Relaxed structures from a DFT study of the (10-14) twin boundary in WC-type WC

They can include metastable forms and reference structures, such as a clean host or a free molecule. Learned potentials proposed many of the starting structures, and made any amorphous part.

One form of the boundary (34 C and 34 W atoms), relaxed in r2SCAN:
68
Lattice="2.9127 0 0 0 10.4807 0 0 0 23.4506" pbc="T T T"
W 0.765 0.27 0.248
C 2.22 6.308 0.384
W 2.214 2.684 0.933
C 0.773 8.774 1.079
W 0.761 5.101 1.548
C 2.213 0.7 1.842
W 2.243 7.547 2.177
C 0.752 3.137 2.53
W 0.757 9.955 2.986
C 2.219 5.543 3.084
W 2.204 1.972 3.706
C 0.809 7.943 3.658
W 0.768 4.455 4.319
C 2.169 10.323 4.547
W 2.326 6.837 4.811
C 0.737 2.592 5.258
W 0.68 0.588 5.855
C 2.212 5.065 5.963
W 2.033 8.756 6.517
C 0.707 2.655 6.726
W 0.716 6.223 7.163
C 2.149 0.218 7.439
W 2.166 3.821 7.801
C 0.648 8.245 8.04
W 0.697 1.402 8.519
C 2.159 5.84 8.744
W 2.137 9.447 9.231
C 0.699 3.396 9.392
W 0.694 7.033 9.892
C 2.146 0.959 10.112
W 2.151 4.595 10.535
C 0.69 9.023 10.813
W 0.688 2.155 11.228
C 2.152 6.605 11.473
W 2.148 10.211 11.973
C 0.693 4.172 12.11
W 0.699 7.797 12.658
C 2.139 1.707 12.804
W 2.151 5.38 13.273
C 0.7 9.78 13.567
W 0.669 2.933 13.902
C 2.16 7.344 14.256
W 2.156 0.526 14.711
C 0.693 4.938 14.809
C 2.104 2.537 15.384
W 0.708 8.508 15.432
W 2.145 6.026 16.044
C 0.744 0.158 16.272
W 0.587 3.644 16.537
C 2.176 7.888 16.983
W 2.233 9.893 17.581
C 0.701 5.415 17.688
W 0.88 1.724 18.243
C 2.205 7.826 18.451
W 2.197 4.257 18.889
C 0.764 10.262 19.164
W 0.746 6.66 19.526
C 2.265 2.236 19.765
W 2.216 9.078 20.244
C 0.754 4.641 20.469
W 0.776 1.033 20.956
C 2.213 7.084 21.118
W 2.219 3.448 21.617
C 0.767 9.521 21.837
W 0.762 5.885 22.26
C 2.222 1.457 22.538
W 2.224 8.325 22.954
C 0.76 3.876 23.199

One form of the boundary (34 C and 34 W atoms), relaxed in r2SCAN:
68
Lattice="2.9127 0 0 0 10.4807 0 0 0 23.294" pbc="T T T"
W 0.728 0.421 0.212
C 2.184 6.426 0.387
W 2.184 2.847 0.907
C 0.728 8.894 1.056
W 0.728 5.276 1.608
C 2.184 0.829 1.828
W 2.184 7.664 2.091
C 0.728 3.272 2.524
W 0.728 10.073 2.906
C 2.184 5.765 3.272
W 2.184 2.077 3.662
C 2.184 8.688 4.133
W 0.728 7.194 4.284
W 0.728 4.487 4.394
C 2.184 10.063 4.616
C 0.728 2.55 5.232
W 0.728 0.545 5.804
C 2.184 4.882 5.993
W 2.184 8.592 6.36
C 0.728 2.551 6.691
W 0.728 6.072 6.967
C 2.184 0.057 7.337
W 2.184 3.675 7.774
C 0.728 8.096 7.932
W 0.728 1.254 8.449
C 2.184 5.7 8.648
W 2.184 9.286 9.115
C 0.728 3.257 9.349
W 0.728 6.874 9.772
C 2.184 0.803 10.033
W 2.184 4.464 10.462
C 0.728 8.865 10.726
W 0.728 2.008 11.129
C 2.184 6.455 11.415
W 2.184 10.06 11.859
C 0.728 4.055 12.034
W 0.728 7.634 12.554
C 2.184 1.586 12.703
W 2.184 5.204 13.255
C 0.728 9.652 13.475
W 0.728 2.816 13.738
C 2.184 7.209 14.171
W 2.184 0.408 14.553
C 0.728 4.715 14.919
W 0.728 8.404 15.309
C 0.728 1.793 15.78
W 2.184 3.286 15.931
W 2.184 5.994 16.041
C 0.728 0.418 16.263
C 2.184 7.93 16.879
W 2.184 9.936 17.451
C 0.728 5.599 17.64
W 0.728 1.889 18.007
C 2.184 7.93 18.338
W 2.184 4.409 18.614
C 0.728 10.424 18.984
W 0.728 6.806 19.421
C 2.184 2.385 19.579
W 2.184 9.227 20.096
C 0.728 4.781 20.295
W 0.728 1.195 20.762
C 2.184 7.224 20.996
W 2.184 3.607 21.419
C 0.728 9.677 21.679
W 0.728 6.016 22.109
C 2.184 1.616 22.373
W 2.184 8.473 22.776
C 0.728 4.026 23.062

One form of the boundary (34 C and 34 W atoms), relaxed in r2SCAN:
68
Lattice="2.9127 0 0 0 10.4807 0 0 0 23.5902" pbc="T T T"
W 0.728 0.926 0.148
C 2.184 6.988 0.235
W 2.184 3.364 0.777
C 0.728 9.416 1
W 0.728 5.795 1.377
C 2.184 1.358 1.74
W 2.184 8.232 2.087
C 0.728 3.778 2.365
W 0.728 0.164 2.877
C 2.184 6.208 2.952
W 2.184 2.599 3.551
C 0.728 8.643 3.715
W 0.728 5.032 4.129
C 2.184 0.591 4.512
W 2.184 7.45 4.709
C 0.728 3.068 5.148
W 0.728 9.842 5.636
C 2.184 5.486 5.658
W 2.184 1.926 6.336
W 0.728 4.416 6.886
C 2.184 10.269 7.223
W 2.184 6.821 7.301
C 0.728 2.596 7.866
C 0.728 7.803 8.251
W 0.728 0.645 8.53
C 2.184 5.169 8.573
W 2.184 8.85 9.247
C 0.728 2.728 9.349
W 0.728 6.342 9.836
C 2.184 0.301 10.123
W 2.184 3.91 10.423
C 0.728 8.362 10.828
W 0.728 1.497 11.176
C 2.184 5.935 11.406
W 2.184 9.554 11.943
C 0.728 3.492 12.03
W 0.728 7.116 12.572
C 2.184 1.065 12.795
W 2.184 4.686 13.172
C 0.728 9.123 13.535
W 0.728 2.249 13.882
C 2.184 6.703 14.16
C 0.728 4.273 14.747
W 2.184 10.317 14.672
W 0.728 7.882 15.346
C 2.184 1.838 15.51
W 2.184 5.449 15.924
C 0.728 9.89 16.307
W 0.728 3.031 16.505
C 2.184 7.412 16.943
W 2.184 0.639 17.431
C 0.728 4.995 17.453
W 0.728 8.554 18.131
W 2.184 6.065 18.681
C 0.728 0.212 19.018
W 0.728 3.66 19.096
C 2.184 7.885 19.661
C 2.184 2.678 20.047
W 2.184 9.836 20.325
C 0.728 5.312 20.368
W 0.728 1.63 21.042
C 2.184 7.753 21.144
W 2.184 4.138 21.631
C 0.728 10.18 21.918
W 0.728 6.571 22.218
C 2.184 2.119 22.623
W 2.184 8.983 22.971
C 0.728 4.546 23.201

The cleaved cell (34 C and 34 W atoms), relaxed in r2SCAN:
68
Lattice="2.9127 0 0 0 10.4807 0 0 0 36.4506" pbc="T T F"
C 2.295 5.431 6.08
C 0.839 2.655 6.757
W 0.838 6.399 7.02
W 2.296 3.879 7.505
C 0.837 8.264 7.917
W 0.84 1.376 8.274
C 2.294 5.822 8.596
W 2.294 9.399 8.928
C 0.839 3.396 9.185
W 0.837 7.023 9.714
C 2.297 0.964 9.84
W 2.296 4.568 10.325
C 0.837 9.01 10.577
W 0.843 2.13 10.975
C 2.292 6.6 11.287
W 2.293 10.195 11.713
C 0.841 4.147 11.897
W 0.831 7.787 12.44
C 2.305 1.686 12.565
W 2.293 5.361 13.056
C 0.828 9.771 13.331
W 0.863 2.909 13.67
C 2.282 7.33 14.039
W 2.287 0.51 14.472
C 0.839 4.92 14.587
C 2.342 2.516 15.156
W 0.82 8.494 15.209
W 2.3 6.011 15.822
C 0.781 0.142 16.04
W 0.951 3.624 16.309
C 2.266 7.871 16.761
W 2.202 9.877 17.351
C 0.828 5.407 17.462
W 0.628 1.709 18.004
C 2.233 7.811 18.228
W 2.243 4.254 18.656
C 0.76 10.247 18.934
W 0.781 6.65 19.306
C 2.166 2.228 19.532
W 2.221 9.062 20.017
C 0.771 4.636 20.242
W 0.744 1.023 20.711
C 2.224 7.071 20.904
W 2.216 3.446 21.376
C 0.758 9.5 21.612
W 0.764 5.878 22.044
C 2.211 1.45 22.291
W 2.216 8.305 22.737
C 0.76 3.879 22.97
W 0.756 0.253 23.429
C 2.219 6.298 23.645
W 2.215 2.687 24.112
C 0.759 8.728 24.333
W 0.76 5.114 24.797
C 2.214 0.674 25.019
W 2.216 7.527 25.457
C 0.759 3.126 25.715
W 0.759 9.954 26.149
C 2.216 5.523 26.397
W 2.215 1.931 26.836
C 0.76 7.94 27.04
W 0.759 4.374 27.543
C 2.215 10.354 27.764
W 2.216 6.787 28.147
C 0.76 2.451 28.401
W 0.759 9.148 28.865
W 2.215 1.057 29.45
C 0.759 0.121 30.371

The cleaved cell (34 C and 34 W atoms, net moment 0.4 μB), relaxed in r2SCAN with forces of up to 0.11 eV/Å left:
68
Lattice="2.9127 0 0 0 10.4807 0 0 0 36.4506" pbc="T T F"
C 0.796 2.72 6.38
W 0.796 6.507 6.73
W 2.252 3.854 7.215
C 0.796 8.272 7.575
W 0.796 1.418 7.922
C 2.252 5.861 8.187
W 2.252 9.432 8.599
C 0.796 3.402 8.856
W 0.796 7.034 9.373
C 2.252 0.98 9.491
W 2.252 4.595 9.982
C 0.796 9.025 10.235
W 0.796 2.146 10.636
C 2.252 6.616 10.936
W 2.252 10.213 11.374
C 0.796 4.167 11.543
W 0.796 7.802 12.101
C 2.252 1.7 12.221
W 2.252 5.381 12.715
C 0.796 9.785 12.99
W 0.796 2.927 13.324
C 2.252 7.344 13.698
W 2.252 0.527 14.132
C 0.796 4.936 14.239
C 2.252 2.537 14.8
W 0.796 8.508 14.87
W 2.252 6.021 15.479
C 0.796 0.165 15.705
W 0.796 3.634 15.961
C 2.252 7.88 16.424
W 2.252 9.886 17.014
C 0.796 5.403 17.119
W 0.796 1.717 17.683
C 2.252 7.812 17.89
W 2.252 4.247 18.315
C 0.796 10.238 18.598
W 0.796 6.646 18.967
C 2.252 2.226 19.186
W 2.252 9.056 19.679
C 0.796 4.631 19.901
W 0.796 1.016 20.378
C 2.252 7.066 20.561
W 2.252 3.439 21.043
C 0.796 9.493 21.272
W 0.796 5.871 21.709
C 2.252 1.443 21.951
W 2.252 8.297 22.399
C 0.796 3.875 22.632
W 0.796 0.244 23.09
C 2.252 6.293 23.304
W 2.252 2.68 23.782
C 0.796 8.72 23.988
W 0.796 5.11 24.468
C 2.252 0.661 24.676
W 2.252 7.528 25.126
C 0.796 3.108 25.368
W 0.796 9.945 25.804
C 2.252 5.541 26.031
W 2.252 1.906 26.495
C 0.796 7.95 26.689
W 0.796 4.334 27.283
C 2.252 10.34 27.417
W 2.252 6.862 27.856
C 0.796 2.351 28.032
W 0.796 9.17 28.536
C 2.252 5.021 28.551
W 2.252 1.019 29.122
C 0.796 0.129 30.071

The cleaved cell (34 C and 34 W atoms), relaxed in r2SCAN under constraints:
68
Lattice="2.9127 0 0 0 10.4807 0 0 0 36.4506" pbc="T T F"
C 2.149 5.446 6.076
C 0.692 2.665 6.759
W 0.693 6.42 7.012
W 2.148 3.89 7.5
C 0.693 8.287 7.916
W 0.69 1.39 8.285
C 2.149 5.837 8.583
W 2.149 9.419 8.941
C 0.692 3.406 9.184
W 0.694 7.041 9.703
C 2.146 0.978 9.855
W 2.148 4.583 10.316
C 0.692 9.027 10.587
W 0.688 2.146 10.984
C 2.152 6.605 11.248
W 2.148 10.211 11.748
C 0.693 4.172 11.884
W 0.699 7.797 12.433
C 2.139 1.707 12.578
W 2.151 5.38 13.048
C 0.7 9.78 13.342
W 0.669 2.933 13.677
C 2.16 7.344 14.03
W 2.156 0.526 14.486
C 0.693 4.938 14.583
C 2.104 2.537 15.158
W 0.708 8.508 15.206
W 2.145 6.026 15.819
C 0.744 0.158 16.047
W 0.587 3.644 16.311
C 2.176 7.888 16.758
W 2.233 9.893 17.355
C 0.701 5.415 17.462
W 0.88 1.724 18.017
C 2.205 7.826 18.225
W 2.197 4.257 18.663
C 0.764 10.262 18.938
W 0.746 6.66 19.301
C 2.265 2.236 19.54
W 2.216 9.078 20.019
C 0.754 4.641 20.244
W 0.776 1.033 20.731
C 2.213 7.084 20.892
W 2.219 3.448 21.391
C 0.767 9.521 21.612
W 0.762 5.885 22.035
C 2.222 1.457 22.313
W 2.224 8.325 22.728
C 0.764 3.889 22.977
W 0.768 0.264 23.441
C 2.22 6.312 23.638
W 2.221 2.699 24.124
C 0.767 8.74 24.331
W 0.765 5.129 24.797
C 2.223 0.686 25.029
W 2.222 7.54 25.454
C 0.766 3.14 25.722
W 0.767 9.965 26.155
C 2.222 5.537 26.396
W 2.223 1.944 26.845
C 0.766 7.952 27.039
W 0.766 4.388 27.545
C 2.223 10.366 27.769
W 2.223 6.8 28.146
C 0.766 2.465 28.408
W 0.767 9.157 28.868
W 2.224 1.068 29.456
C 0.767 0.131 30.375

The cleaved cell (34 C and 34 W atoms), relaxed in r2SCAN under constraints:
68
Lattice="2.9127 0 0 0 10.4807 0 0 0 36.4506" pbc="T T F"
C 0.692 2.711 6.382
W 0.694 6.516 6.722
W 2.148 3.844 7.212
C 0.693 8.278 7.571
W 0.691 1.413 7.933
C 2.15 5.856 8.175
W 2.149 9.435 8.61
C 0.692 3.396 8.857
W 0.694 7.032 9.362
C 2.146 0.977 9.506
W 2.149 4.591 9.975
C 0.693 9.025 10.242
W 0.688 2.145 10.645
C 2.152 6.605 10.904
W 2.148 10.211 11.404
C 0.693 4.172 11.54
W 0.699 7.797 12.089
C 2.139 1.707 12.234
W 2.151 5.38 12.704
C 0.7 9.78 12.998
W 0.669 2.933 13.333
C 2.16 7.344 13.686
W 2.156 0.526 14.142
C 0.693 4.938 14.239
C 2.104 2.537 14.814
W 0.708 8.508 14.862
W 2.145 6.026 15.475
C 0.744 0.158 15.703
W 0.587 3.644 15.967
C 2.176 7.888 16.414
W 2.233 9.893 17.011
C 0.701 5.415 17.118
W 0.88 1.724 17.673
C 2.205 7.826 17.881
W 2.197 4.257 18.319
C 0.764 10.262 18.594
W 0.746 6.66 18.957
C 2.265 2.236 19.196
W 2.216 9.078 19.675
C 0.754 4.641 19.9
W 0.776 1.033 20.387
C 2.213 7.084 20.548
W 2.219 3.448 21.047
C 0.767 9.521 21.268
W 0.762 5.885 21.691
C 2.222 1.457 21.969
W 2.224 8.325 22.384
C 0.763 3.892 22.632
W 0.768 0.264 23.094
C 2.22 6.315 23.289
W 2.221 2.7 23.785
C 0.767 8.74 23.979
W 0.764 5.132 24.459
C 2.223 0.68 24.68
W 2.222 7.548 25.115
C 0.765 3.129 25.369
W 0.766 9.963 25.802
C 2.222 5.563 26.023
W 2.222 1.925 26.496
C 0.766 7.968 26.681
W 0.766 4.354 27.277
C 2.222 10.358 27.415
W 2.222 6.881 27.846
C 0.766 2.371 28.034
C 2.222 5.041 28.544
W 0.766 9.186 28.532
W 2.222 1.036 29.121
C 0.766 0.143 30.068
